Relaxed structures: F-43m ZnTe(110) on C2/m As2Te3(201)

6 cells of ZnTe(110) on 3 of As2Te3(201), with [001] along [010]; the film is strained by −0.2% and −0.9% in the plane and +0.5% along its normal. The learned potential PET-MAD placed the film on the substrate, for up to three pairs of terminations. DFT then relaxed up to 6 Å on each side of the interface, with the rest of the substrate held and the rest of the film rigid, and the same atoms of each slab alone.

The interface (48 As, 126 Te and 54 Zn atoms), relaxed in r2SCAN+rVV10:
228
Lattice="-12.0649 0 0 -6.0325 -12.8839 0 0 0 56" pbc="T T F"
Te -14.069 -12.171 7.293
Te -10.047 -12.171 7.293
Te -6.025 -12.171 7.293
Te -16.081 -8.785 7.851
Te -12.059 -8.785 7.851
Te -8.037 -8.785 7.851
Te -14.081 -5.152 8.551
Te -10.06 -5.152 8.551
Te -6.038 -5.152 8.551
As -12.053 -1.547 8.596
As -8.032 -1.547 8.596
As -4.01 -1.547 8.596
As -16.088 -11.185 9.136
As -12.067 -11.185 9.136
As -8.045 -11.185 9.136
As -14.078 -8.048 9.732
As -10.057 -8.048 9.732
As -6.035 -8.048 9.732
As -12.061 -4.759 10.333
As -8.04 -4.759 10.333
As -4.018 -4.759 10.333
Te -10.043 -1.137 10.339
Te -6.021 -1.137 10.339
Te -2 -1.137 10.339
Te -14.07 -10.426 11.027
Te -10.048 -10.426 11.027
Te -6.026 -10.426 11.027
Te -12.059 -7.056 11.62
Te -8.038 -7.056 11.62
Te -4.016 -7.056 11.62
Te -10.054 -3.829 12.94
Te -6.032 -3.829 12.94
Te -2.011 -3.829 12.94
Te -12.065 -0.462 13.583
Te -8.043 -0.462 13.583
Te -4.022 -0.462 13.583
As -14.076 -6.161 14.179
As -10.054 -6.161 14.179
As -6.032 -6.161 14.179
Te -16.087 -9.829 14.324
Te -12.065 -9.829 14.324
Te -8.043 -9.829 14.324
As -12.065 -2.903 14.861
As -8.043 -2.903 14.861
As -4.022 -2.903 14.861
As -16.087 -12.614 15.432
As -12.065 -12.614 15.432
As -8.043 -12.614 15.432
Te -12.065 -5.688 15.969
Te -8.043 -5.688 15.969
Te -4.022 -5.688 15.969
As -14.076 -9.356 16.115
As -10.054 -9.356 16.115
As -6.032 -9.356 16.115
Te -10.054 -2.171 16.71
Te -6.032 -2.171 16.71
Te -2.011 -2.171 16.71
Te -14.076 -11.688 17.353
Te -10.054 -11.688 17.353
Te -6.032 -11.688 17.353
Te -12.065 -8.456 18.621
Te -8.043 -8.456 18.621
Te -4.022 -8.456 18.621
Te -14.076 -5.089 19.264
Te -10.054 -5.089 19.264
Te -6.032 -5.089 19.264
As -16.087 -10.788 19.859
As -12.065 -10.788 19.859
As -8.043 -10.788 19.859
Te -12.065 -1.572 20.005
Te -8.043 -1.572 20.005
Te -4.022 -1.572 20.005
As -14.076 -7.53 20.542
As -10.054 -7.53 20.542
As -6.032 -7.53 20.542
As -12.065 -4.357 21.113
As -8.043 -4.357 21.113
As -4.022 -4.357 21.113
Te -14.076 -10.315 21.65
Te -10.054 -10.315 21.65
Te -6.032 -10.315 21.65
As -10.054 -1.099 21.796
As -6.032 -1.099 21.796
As -2.011 -1.099 21.796
Te -12.065 -6.798 22.391
Te -8.043 -6.798 22.391
Te -4.022 -6.798 22.391
Te -10.054 -3.431 23.034
Te -6.032 -3.431 23.034
Te -2.011 -3.431 23.034
Te -12.049 -0.216 24.303
Te -8.056 -0.167 24.3
Te -4.036 -0.236 24.3
Te -11.987 -9.724 24.95
Te -16.171 -9.71 24.957
Te -8.045 -9.685 24.992
Te -14.04 -6.224 25.492
As -8.055 -2.509 25.518
As -12.068 -2.521 25.577
As -4.022 -2.525 25.59
Te -6.097 -6.194 25.69
Te -9.957 -6.163 25.769
As -12.079 -12.168 26.243
As -8.042 -12.162 26.231
As -16.106 -12.143 26.223
As -10.074 -9.081 26.768
As -14.129 -8.969 26.8
As -6.021 -8.98 26.92
As -3.95 -5.654 27.247
As -12.128 -5.681 27.331
Te -10.036 -2.062 27.327
Te -6.066 -2.05 27.336
Te -2.002 -2.034 27.376
As -7.993 -5.72 27.579
Te -10.043 -11.482 28.044
Te -14.083 -11.371 28.108
Te -6.066 -11.445 28.08
Te -12.197 -7.937 28.623
Te -3.92 -7.905 28.588
Te -7.975 -7.963 28.933
Te -4.939 -5.377 31.018
Te -10.741 -5.344 31.049
Te -4.832 -1.119 31.035
Te -10.855 -1.117 31.051
Te -4.91 -9.733 31.25
Te -10.756 -9.761 31.278
Zn -6.418 -7.549 31.268
Zn -12.081 -7.528 31.503
Zn -12.093 -11.876 31.795
Zn -6.101 -11.918 31.81
Zn -12.065 -3.269 31.764
Zn -6.101 -3.229 31.767
Zn -3.546 -5.452 33.247
Te -13.978 -7.527 33.318
Zn -9.544 -1.111 33.337
Zn -3.512 -1.145 33.318
Te -14.054 -11.848 33.447
Zn -15.529 -9.647 33.397
Te -7.955 -7.541 33.412
Zn -9.505 -5.426 33.355
Te -1.985 -3.296 33.398
Te -8.018 -11.893 33.502
Zn -9.457 -9.68 33.508
Te -8.011 -3.245 33.473
Zn -12.54 -7.54 35.542
Te -10.99 -5.414 35.548
Te -4.927 -5.416 35.528
Te -4.951 -1.13 35.549
Zn -12.508 -11.873 35.586
Zn -6.447 -11.871 35.609
Te -11.023 -9.7 35.604
Te -4.952 -9.701 35.576
Zn -6.464 -7.545 35.574
Zn -12.531 -3.283 35.568
Zn -6.459 -3.279 35.6
Te -10.991 -1.142 35.556
Te -14.014 -11.858 37.73
Te -7.981 -11.858 37.73
Zn -15.531 -9.71 37.731
Zn -9.499 -9.71 37.731
Te -14.014 -7.564 37.73
Te -7.981 -7.564 37.73
Zn -9.499 -5.415 37.731
Zn -3.466 -5.415 37.731
Te -7.981 -3.269 37.73
Te -1.948 -3.269 37.73
Zn -9.499 -1.12 37.731
Zn -3.466 -1.12 37.731
Zn -12.515 -11.857 39.893
Zn -6.482 -11.857 39.893
Te -10.997 -9.711 39.892
Te -4.965 -9.711 39.892
Zn -12.515 -7.562 39.893
Zn -6.482 -7.562 39.893
Te -10.997 -5.417 39.892
Te -4.965 -5.417 39.892
Zn -12.515 -3.268 39.893
Zn -6.482 -3.268 39.893
Te -10.997 -1.122 39.892
Te -4.965 -1.122 39.892
Te -14.014 -11.858 42.055
Te -7.981 -11.858 42.055
Zn -15.531 -9.71 42.056
Zn -9.499 -9.71 42.056
Te -14.014 -7.564 42.055
Te -7.981 -7.564 42.055
Zn -9.499 -5.415 42.056
Zn -3.466 -5.415 42.056
Te -7.981 -3.269 42.055
Te -1.948 -3.269 42.055
Zn -9.499 -1.12 42.056
Zn -3.466 -1.12 42.056
Zn -12.502 -11.851 44.188
Zn -6.469 -11.851 44.188
Te -10.982 -9.704 44.232
Te -4.949 -9.704 44.232
Zn -12.502 -7.556 44.188
Zn -6.469 -7.556 44.188
Te -10.982 -5.409 44.232
Te -4.949 -5.409 44.232
Zn -12.502 -3.261 44.188
Zn -6.469 -3.261 44.188
Te -10.982 -1.115 44.232
Te -4.949 -1.115 44.232
Te -14.024 -11.842 46.339
Te -7.991 -11.842 46.339
Te -14.024 -7.547 46.339
Te -7.991 -7.547 46.339
Te -7.991 -3.252 46.339
Te -1.959 -3.252 46.339
Zn -15.549 -9.694 46.453
Zn -9.517 -9.694 46.453
Zn -9.517 -5.399 46.453
Zn -3.484 -5.399 46.453
Zn -9.517 -1.104 46.453
Zn -3.484 -1.104 46.453
Zn -12.046 -11.843 47.992
Zn -6.014 -11.843 47.992
Zn -12.046 -7.548 47.992
Zn -6.014 -7.548 47.992
Zn -12.046 -3.253 47.992
Zn -6.014 -3.253 47.992
Te -10.831 -9.696 48.727
Te -4.798 -9.696 48.727
Te -10.831 -5.401 48.727
Te -4.798 -5.401 48.727
Te -10.831 -1.107 48.727
Te -4.798 -1.107 48.727

The strained slab of F-43m ZnTe(110) alone (54 Te and 54 Zn atoms), relaxed in r2SCAN+rVV10:
108
Lattice="-12.0649 0 0 -6.0325 -12.8839 0 0 0 30.72" pbc="T T F"
Te -10.826 -9.712 6.524
Te -4.795 -9.714 6.525
Te -10.826 -5.418 6.524
Te -4.795 -5.419 6.525
Te -10.827 -1.124 6.525
Te -4.795 -1.123 6.525
Zn -12.04 -11.859 7.259
Zn -6.007 -11.861 7.259
Zn -12.039 -7.565 7.26
Zn -6.007 -7.566 7.26
Zn -12.039 -3.271 7.259
Zn -6.008 -3.271 7.259
Zn -15.545 -9.711 8.8
Zn -9.512 -9.711 8.8
Zn -9.512 -5.417 8.8
Zn -3.48 -5.417 8.8
Zn -9.512 -1.122 8.8
Zn -3.48 -1.122 8.8
Te -14.018 -11.859 8.913
Te -7.985 -11.86 8.914
Te -14.017 -7.565 8.914
Te -7.984 -7.565 8.914
Te -7.986 -3.271 8.913
Te -1.953 -3.271 8.914
Te -10.976 -9.722 11.021
Te -4.944 -9.722 11.021
Te -10.976 -5.426 11.021
Te -4.944 -5.426 11.021
Te -10.977 -1.133 11.021
Te -4.944 -1.132 11.021
Zn -12.496 -11.868 11.065
Zn -6.464 -11.868 11.066
Zn -12.496 -7.573 11.066
Zn -6.463 -7.573 11.065
Zn -12.496 -3.279 11.066
Zn -6.464 -3.279 11.065
Te -14.011 -11.876 13.198
Te -7.978 -11.876 13.198
Zn -15.528 -9.727 13.199
Zn -9.496 -9.727 13.199
Te -14.011 -7.582 13.198
Te -7.978 -7.582 13.198
Zn -9.496 -5.433 13.199
Zn -3.464 -5.433 13.199
Te -7.978 -3.287 13.198
Te -1.946 -3.287 13.198
Zn -9.496 -1.138 13.199
Zn -3.464 -1.138 13.199
Zn -12.512 -11.875 15.362
Zn -6.48 -11.875 15.362
Te -10.994 -9.729 15.361
Te -4.962 -9.729 15.361
Zn -12.512 -7.58 15.362
Zn -6.48 -7.58 15.362
Te -10.995 -5.434 15.361
Te -4.962 -5.434 15.361
Zn -12.512 -3.285 15.362
Zn -6.48 -3.285 15.362
Te -10.994 -1.14 15.361
Te -4.962 -1.14 15.361
Te -14.011 -11.876 17.523
Te -7.978 -11.876 17.523
Zn -15.528 -9.727 17.524
Zn -9.496 -9.727 17.524
Te -14.011 -7.582 17.523
Te -7.978 -7.582 17.523
Zn -9.496 -5.433 17.524
Zn -3.464 -5.433 17.524
Te -7.978 -3.287 17.523
Te -1.946 -3.287 17.523
Zn -9.496 -1.138 17.524
Zn -3.464 -1.138 17.524
Zn -12.499 -11.868 19.656
Zn -6.466 -11.868 19.656
Te -10.979 -9.722 19.701
Te -4.947 -9.722 19.701
Zn -12.499 -7.574 19.656
Zn -6.466 -7.574 19.656
Te -10.979 -5.427 19.701
Te -4.947 -5.427 19.701
Zn -12.499 -3.279 19.656
Zn -6.467 -3.279 19.656
Te -10.979 -1.132 19.701
Te -4.947 -1.132 19.701
Te -14.021 -11.86 21.807
Te -7.988 -11.86 21.807
Te -14.021 -7.565 21.807
Te -7.988 -7.565 21.807
Te -7.988 -3.27 21.807
Te -1.956 -3.27 21.807
Zn -15.546 -9.711 21.922
Zn -9.514 -9.711 21.922
Zn -9.514 -5.417 21.922
Zn -3.482 -5.417 21.922
Zn -9.514 -1.122 21.922
Zn -3.482 -1.122 21.922
Zn -12.043 -11.86 23.46
Zn -6.011 -11.86 23.46
Zn -12.043 -7.566 23.46
Zn -6.011 -7.566 23.46
Zn -12.043 -3.271 23.46
Zn -6.011 -3.271 23.46
Te -10.828 -9.713 24.196
Te -4.796 -9.713 24.196
Te -10.828 -5.419 24.196
Te -4.796 -5.419 24.196
Te -10.828 -1.124 24.196
Te -4.796 -1.124 24.196
